Relaxed surfaces of CTiMn2 (I4/mmm)

Miller indices refer to the conventional cell with roughly a = 3.0 Å, c = 10.5 Å. A slab's termination, or an adsorbate's site, needn't be the most stable one. Unless it was free, the lattice is the bulk crystal's, which may come from another functional.

A (110) slab (10 C, 20 Mn and 10 Ti atoms), relaxed in r2SCAN:
40
Lattice="4.3187 0 0 0 10.2865 0 0 0 23.3375" pbc="T T F"
C 2.159 0 7.244
C 0 5.143 7.244
Mn 2.159 1.93 7.362
Mn 0 3.213 7.362
Mn 0 7.073 7.362
Mn 2.159 8.357 7.362
Ti 0 0 7.481
Ti 2.159 5.143 7.481
C 0 0 9.499
Ti 2.159 0 9.539
Mn 0 1.965 9.522
Mn 2.159 3.178 9.522
Ti 0 5.143 9.539
C 2.159 5.143 9.499
Mn 2.159 7.108 9.522
Mn 0 8.321 9.522
Ti 0 0 11.669
C 2.159 0 11.669
Mn 2.159 1.949 11.669
Mn 0 3.194 11.669
C 0 5.143 11.669
Ti 2.159 5.143 11.669
Mn 0 7.092 11.669
Mn 2.159 8.337 11.669
C 0 0 13.839
Ti 2.159 0 13.799
Mn 0 1.965 13.815
Mn 2.159 3.178 13.815
Ti 0 5.143 13.799
C 2.159 5.143 13.839
Mn 2.159 7.108 13.815
Mn 0 8.321 13.815
Ti 0 0 15.857
Ti 2.159 5.143 15.857
Mn 2.159 1.93 15.975
Mn 0 3.213 15.975
Mn 0 7.073 15.975
Mn 2.159 8.357 15.975
C 2.159 0 16.093
C 0 5.143 16.093

A (001) slab (4 C, 8 Mn and 4 Ti atoms, net moment 1.9 μB), relaxed in r2SCAN with the first 8 atoms held:
16
Lattice="3.0538 0 0 0 3.0538 0 0 0 33.3205" pbc="T T F"
Mn 1.527 1.527 12.493
Mn 0 0 13.732
C 0 0 15.684
Ti 1.527 1.527 15.684
Mn 0 0 17.636
Mn 1.527 1.527 18.875
Ti 0 0 20.827
C 1.527 1.527 20.827
Mn 0 0 7.195
Mn 1.527 1.527 8.593
Ti 0 0 10.554
C 1.527 1.527 10.557
Mn 1.527 1.527 22.769
Mn 0 0 23.983
Ti 1.527 1.527 25.871
C 0 0 25.987
